Relaxed structures from a DFT study of PhSH adsorbed on amorphous Si3N4 with 4.3 NH2 and 4.3 NH per nm²

They can include metastable forms and reference structures, such as a clean host or a free molecule. Learned potentials proposed many of the starting structures, and made any amorphous part.

A slab (C6H34N46SSi31), relaxed in r2SCAN+rVV10 with the first 39 atoms held:
118
Lattice="10.7284 0 0 0.5929 10.8538 0 0 0 30" pbc="T T F"
H 2.188 4.547 5
H 5.754 2.33 5.18
H 10.494 4.261 5.169
H 3.997 7.335 5.398
H 6.981 8.052 5.417
H 3.483 2.948 5.589
H 6.258 10.457 5.727
H 5.228 4.859 5.786
Si 1.007 4.577 5.898
H 1.956 8.568 6.009
H 10.335 1.802 6.179
N 3.734 6.919 6.282
Si 5.192 1.868 6.478
N 3.711 2.662 6.536
N 8.811 6.255 6.483
H 2.967 10.382 6.474
N 5.474 0.144 6.553
H 8.732 0.884 6.606
H 11.187 8.916 6.608
N 0.959 6.191 6.706
Si 7.428 7.49 6.714
N 8.138 0.096 6.828
Si 4.791 5.75 6.882
Si 2.231 7.385 6.867
N 10.335 8.554 7.019
N 1.193 3.546 7.276
Si 10.277 6.88 7.401
N 3.258 10.443 7.433
Si 10.619 2.415 7.501
N 6.178 6.616 7.522
Si 6.697 0.455 7.707
N 6.376 2.136 7.84
Si 2.889 3.427 7.774
Si 9.291 9.658 7.783
Si 8.696 4.95 7.914
N 7.897 8.588 7.904
N 9.094 3.269 7.985
N 3.942 4.813 8.137
N 2.371 7.853 8.543
Si 2.263 0.795 8.616
N 0.542 1.14 8.563
Si 3.487 9.261 8.631
Si 7.494 3.03 8.838
N 9.801 5.963 8.788
N 7.275 4.743 8.895
N 3.079 2.263 8.997
N 4.979 8.624 8.998
Si 6.636 8.919 9.039
Si 6.423 6.203 9.217
N 7.104 10.532 9.342
N 9.648 10.524 9.312
Si 3.921 5.098 9.821
N 3.429 10.561 9.806
Si 10.529 0.263 9.897
Si 1.965 7.077 10.103
N 7.028 7.595 10.107
N 5.011 6.284 10.241
N 2.297 5.348 10.274
Si 10.032 5.75 10.45
N 7.782 2.46 10.46
Si 8.428 10.338 10.506
Si 3.66 2.447 10.619
N 4.636 3.794 10.599
Si 4.705 7.942 10.622
N 0.971 9.679 10.61
N 10.517 4.11 10.817
N 11.113 7.052 10.764
N 3.035 7.999 11.141
N 4.74 1.268 11.241
N 10.48 1.356 11.269
Si 9.423 2.768 11.273
Si 4.375 10.706 11.264
Si 1.451 4.247 11.352
Si 10.64 8.578 11.426
N 8.966 8.863 11.359
Si 6.447 1.772 11.549
H 5.088 4.036 11.475
N 8.733 6.033 11.523
Si 7.92 7.517 11.549
N 2.225 2.701 11.575
N 5.253 9.279 11.594
N 7.382 0.384 11.895
Si 2.145 9.367 11.852
Si 1.269 1.401 12.222
H 8.563 5.317 12.223
N 2.94 10.84 12.314
H 5.862 9.152 12.395
H 7.878 10.677 12.729
N 6.19 2.835 12.86
N 8.993 3.206 12.9
N 1.544 4.96 12.947
N 0.854 8.821 12.877
H 1.138 5.885 13.036
N 7.046 7.68 13.035
H 6.855 3.522 13.178
H 6.321 6.994 13.236
H 8.492 2.481 13.403
H 5.337 2.806 13.393
H 9.838 3.39 13.432
H 3.204 5.226 13.49
H 1.186 4.353 13.678
H 0.952 8.211 13.676
N 0.791 1.859 13.828
H 7.644 7.761 13.849
H 10.762 1.292 14.191
S 4.352 5.705 14.154
H 4.804 8.546 14.333
H 1.562 1.79 14.483
C 3.911 8.318 14.901
C 3.456 7.001 14.966
C 3.209 9.335 15.537
H 3.569 10.354 15.459
C 2.286 6.72 15.679
H 1.944 5.695 15.759
C 2.04 9.056 16.233
C 1.58 7.744 16.297
H 1.487 9.851 16.717
H 0.672 7.514 16.843

A slab (C6H34N46SSi31), relaxed in r2SCAN+rVV10 with the first 39 atoms held:
118
Lattice="10.7284 0 0 0.5929 10.8538 0 0 0 30" pbc="T T F"
H 2.188 4.547 5
H 5.754 2.33 5.18
H 10.494 4.261 5.169
H 3.997 7.335 5.398
H 6.981 8.052 5.417
H 3.483 2.948 5.589
H 6.258 10.457 5.727
H 5.228 4.859 5.786
Si 1.007 4.577 5.898
H 1.956 8.568 6.009
H 10.335 1.802 6.179
N 3.734 6.919 6.282
Si 5.192 1.868 6.478
N 3.711 2.662 6.536
N 8.811 6.255 6.483
H 2.967 10.382 6.474
N 5.474 0.144 6.553
H 8.732 0.884 6.606
H 11.187 8.916 6.608
N 0.959 6.191 6.706
Si 7.428 7.49 6.714
N 8.138 0.096 6.828
Si 4.791 5.75 6.882
Si 2.231 7.385 6.867
N 10.335 8.554 7.019
N 1.193 3.546 7.276
Si 10.277 6.88 7.401
N 3.258 10.443 7.433
Si 10.619 2.415 7.501
N 6.178 6.616 7.522
Si 6.697 0.455 7.707
N 6.376 2.136 7.84
Si 2.889 3.427 7.774
Si 9.291 9.658 7.783
Si 8.696 4.95 7.914
N 7.897 8.588 7.904
N 9.094 3.269 7.985
N 3.942 4.813 8.137
N 2.371 7.853 8.543
Si 2.262 0.795 8.615
N 0.541 1.139 8.559
Si 3.486 9.258 8.628
Si 7.496 3.03 8.839
N 9.803 5.961 8.787
N 7.274 4.741 8.891
N 3.075 2.261 8.999
N 4.98 8.626 8.997
Si 6.638 8.918 9.039
Si 6.424 6.2 9.217
N 7.099 10.532 9.342
N 9.641 10.533 9.312
Si 3.918 5.096 9.823
N 3.424 10.559 9.809
Si 10.522 0.273 9.891
Si 1.965 7.066 10.099
N 7.028 7.593 10.105
N 5.011 6.282 10.245
N 2.292 5.344 10.269
Si 10.037 5.743 10.448
N 7.789 2.462 10.46
Si 8.422 10.346 10.509
Si 3.653 2.45 10.623
N 4.631 3.793 10.6
Si 4.711 7.941 10.615
N 0.966 9.683 10.591
N 10.528 4.112 10.828
N 11.111 7.054 10.76
N 3.037 7.994 11.133
N 4.742 1.271 11.24
N 10.482 1.354 11.269
Si 9.433 2.774 11.277
Si 4.391 10.705 11.251
Si 1.464 4.262 11.395
Si 10.637 8.581 11.41
N 8.964 8.868 11.355
Si 6.45 1.781 11.546
H 5.079 4.019 11.483
N 8.722 6.023 11.505
Si 7.924 7.515 11.546
N 2.224 2.697 11.587
N 5.258 9.277 11.59
Si 2.146 9.368 11.811
N 7.38 0.392 11.901
Si 1.265 1.402 12.225
H 8.589 5.338 12.241
N 2.949 10.829 12.314
H 5.806 9.132 12.433
H 7.821 10.669 12.717
N 6.186 2.889 12.823
N 9.011 3.191 12.913
N 0.862 8.827 12.86
N 1.582 4.978 12.962
N 7.077 7.684 13.035
H 1.174 5.897 13.07
H 6.928 3.464 13.191
H 6.414 6.983 13.343
H 8.576 2.429 13.422
H 9.857 3.428 13.423
H 5.424 2.728 13.462
H 0.956 8.168 13.619
H 1.327 4.38 13.737
N 0.791 1.82 13.837
H 7.63 7.977 13.828
H 3.343 8.394 13.975
H 3.976 10.627 14.141
H 10.75 1.263 14.189
H 3.57 5.962 14.166
H 1.548 1.75 14.507
C 4.09 7.982 14.64
C 4.22 6.603 14.754
S 4.875 10.589 15.167
C 4.935 8.836 15.349
C 5.18 6.062 15.605
H 5.281 4.988 15.702
C 5.89 8.29 16.21
C 6.004 6.912 16.337
H 6.549 8.945 16.769
H 6.75 6.502 17.008

A slab (C6H34N46SSi31), relaxed in r2SCAN+rVV10 with the first 39 atoms held:
118
Lattice="10.7284 0 0 0.5929 10.8538 0 0 0 30" pbc="T T F"
H 2.188 4.547 5
H 5.754 2.33 5.18
H 10.494 4.261 5.169
H 3.997 7.335 5.398
H 6.981 8.052 5.417
H 3.483 2.948 5.589
H 6.258 10.457 5.727
H 5.228 4.859 5.786
Si 1.007 4.577 5.898
H 1.956 8.568 6.009
H 10.335 1.802 6.179
N 3.734 6.919 6.282
Si 5.192 1.868 6.478
N 3.711 2.662 6.536
N 8.811 6.255 6.483
H 2.967 10.382 6.474
N 5.474 0.144 6.553
H 8.732 0.884 6.606
H 11.187 8.916 6.608
N 0.959 6.191 6.706
Si 7.428 7.49 6.714
N 8.138 0.096 6.828
Si 4.791 5.75 6.882
Si 2.231 7.385 6.867
N 10.335 8.554 7.019
N 1.193 3.546 7.276
Si 10.277 6.88 7.401
N 3.258 10.443 7.433
Si 10.619 2.415 7.501
N 6.178 6.616 7.522
Si 6.697 0.455 7.707
N 6.376 2.136 7.84
Si 2.889 3.427 7.774
Si 9.291 9.658 7.783
Si 8.696 4.95 7.914
N 7.897 8.588 7.904
N 9.094 3.269 7.985
N 3.942 4.813 8.137
N 2.371 7.853 8.543
Si 2.264 0.795 8.616
N 0.542 1.14 8.563
Si 3.487 9.261 8.63
Si 7.494 3.031 8.838
N 9.801 5.963 8.787
N 7.275 4.743 8.894
N 3.078 2.263 8.998
N 4.979 8.623 8.998
Si 6.636 8.919 9.039
Si 6.423 6.203 9.217
N 7.103 10.532 9.342
N 9.648 10.525 9.312
Si 3.922 5.099 9.821
N 3.43 10.561 9.806
Si 10.529 0.265 9.897
Si 1.966 7.078 10.104
N 7.029 7.595 10.106
N 5.011 6.285 10.241
N 2.297 5.35 10.275
Si 10.033 5.751 10.449
N 7.782 2.461 10.46
Si 8.428 10.339 10.506
Si 3.659 2.448 10.619
N 4.636 3.795 10.599
Si 4.705 7.943 10.622
N 0.971 9.68 10.608
N 10.518 4.111 10.818
N 0.384 7.053 10.764
N 3.035 8 11.141
N 4.741 1.269 11.241
N 10.481 1.357 11.268
Si 9.424 2.769 11.273
Si 4.376 10.707 11.263
Si 1.452 4.25 11.355
Si 10.641 8.58 11.425
N 8.967 8.864 11.359
Si 6.447 1.773 11.548
H 5.085 4.038 11.475
N 8.734 6.033 11.523
Si 7.921 7.518 11.547
N 2.226 2.704 11.578
N 5.254 9.28 11.592
N 7.381 0.385 11.894
Si 2.145 9.369 11.85
Si 1.269 1.402 12.222
H 8.564 5.317 12.222
N 2.94 10.843 12.311
H 5.86 9.152 12.396
H 7.878 10.678 12.728
N 6.189 2.834 12.862
N 8.992 3.208 12.899
N 0.854 8.825 12.876
N 1.541 4.964 12.95
H 1.122 5.884 13.036
N 7.047 7.679 13.034
H 6.85 3.525 13.178
H 6.323 6.99 13.232
H 8.489 2.484 13.401
H 5.332 2.807 13.388
H 9.836 3.39 13.433
H 3.193 5.258 13.513
H 1.186 4.353 13.68
H 0.955 8.215 13.675
N 0.788 1.857 13.827
H 7.646 7.753 13.848
H 10.756 1.29 14.185
S 4.344 5.735 14.172
H 4.906 8.55 14.364
H 1.556 1.782 14.486
C 3.989 8.361 14.909
C 3.477 7.064 14.962
C 3.318 9.407 15.53
H 3.725 10.409 15.463
H 1.894 5.824 15.722
C 2.282 6.833 15.65
C 2.123 9.178 16.201
C 1.608 7.887 16.256
H 1.595 9.996 16.675
H 0.681 7.694 16.784

A slab (C6H34N46SSi31), relaxed in r2SCAN+rVV10 with the first 39 atoms held:
118
Lattice="10.7284 0 0 0.5929 10.8538 0 0 0 30" pbc="T T F"
H 2.188 4.547 5
H 5.754 2.33 5.18
H 10.494 4.261 5.169
H 3.997 7.335 5.398
H 6.981 8.052 5.417
H 3.483 2.948 5.589
H 6.258 10.457 5.727
H 5.228 4.859 5.786
Si 1.007 4.577 5.898
H 1.956 8.568 6.009
H 10.335 1.802 6.179
N 3.734 6.919 6.282
Si 5.192 1.868 6.478
N 3.711 2.662 6.536
N 8.811 6.255 6.483
H 2.967 10.382 6.474
N 5.474 0.144 6.553
H 8.732 0.884 6.606
H 11.187 8.916 6.608
N 0.959 6.191 6.706
Si 7.428 7.49 6.714
N 8.138 0.096 6.828
Si 4.791 5.75 6.882
Si 2.231 7.385 6.867
N 10.335 8.554 7.019
N 1.193 3.546 7.276
Si 10.277 6.88 7.401
N 3.258 10.443 7.433
Si 10.619 2.415 7.501
N 6.178 6.616 7.522
Si 6.697 0.455 7.707
N 6.376 2.136 7.84
Si 2.889 3.427 7.774
Si 9.291 9.658 7.783
Si 8.696 4.95 7.914
N 7.897 8.588 7.904
N 9.094 3.269 7.985
N 3.942 4.813 8.137
N 2.371 7.853 8.543
Si 2.261 0.794 8.617
N 0.539 1.137 8.56
Si 3.487 9.259 8.626
Si 7.495 3.029 8.839
N 9.802 5.963 8.785
N 7.273 4.74 8.89
N 3.075 2.263 9.001
N 4.98 8.625 8.994
Si 6.639 8.918 9.039
Si 6.425 6.199 9.216
N 7.1 10.531 9.343
N 9.641 10.525 9.314
Si 3.916 5.098 9.821
N 3.425 10.556 9.807
Si 10.521 0.27 9.895
Si 1.964 7.066 10.102
N 7.029 7.592 10.102
N 5.011 6.282 10.245
N 2.292 5.344 10.268
Si 10.036 5.741 10.445
N 7.785 2.46 10.46
Si 8.422 10.338 10.511
Si 3.651 2.45 10.626
N 4.633 3.795 10.601
Si 4.715 7.944 10.611
N 0.962 9.679 10.598
N 10.527 4.109 10.815
N 11.111 7.05 10.765
N 3.039 7.99 11.147
N 4.739 1.271 11.241
N 10.479 1.356 11.268
Si 9.429 2.775 11.274
Si 4.381 10.707 11.259
Si 1.457 4.26 11.391
Si 10.637 8.575 11.421
N 8.961 8.862 11.368
Si 6.447 1.775 11.55
H 5.068 4.051 11.48
N 8.72 6.015 11.498
Si 7.922 7.506 11.546
N 2.225 2.7 11.591
N 5.26 9.28 11.585
Si 2.142 9.376 11.821
N 7.381 0.388 11.898
Si 1.264 1.401 12.228
H 8.596 5.328 12.235
N 2.942 10.836 12.309
H 5.782 9.121 12.441
H 7.856 10.681 12.73
N 6.201 2.819 12.881
N 9.003 3.218 12.9
N 0.867 8.821 12.869
N 1.557 4.97 12.959
N 7.046 7.633 13.02
H 1.087 5.853 13.104
H 6.856 3.533 13.156
H 5.302 2.88 13.329
H 6.398 6.903 13.29
H 8.519 2.494 13.42
H 9.845 3.442 13.421
H 3.451 7.048 13.402
H 0.974 8.165 13.63
H 1.392 4.347 13.738
N 0.775 1.812 13.836
H 7.528 7.975 13.839
H 10.703 1.281 14.158
H 3.703 9.369 14.234
H 1.517 1.687 14.514
S 3.841 6.439 14.542
C 4.527 9.109 14.886
H 4.564 0.289 15.071
C 4.782 7.778 15.217
C 5.351 10.117 15.368
C 5.829 7.479 16.092
C 6.411 9.818 16.218
H 6.033 6.447 16.354
C 6.632 8.497 16.593
H 7.051 10.607 16.593
H 7.445 8.251 17.265
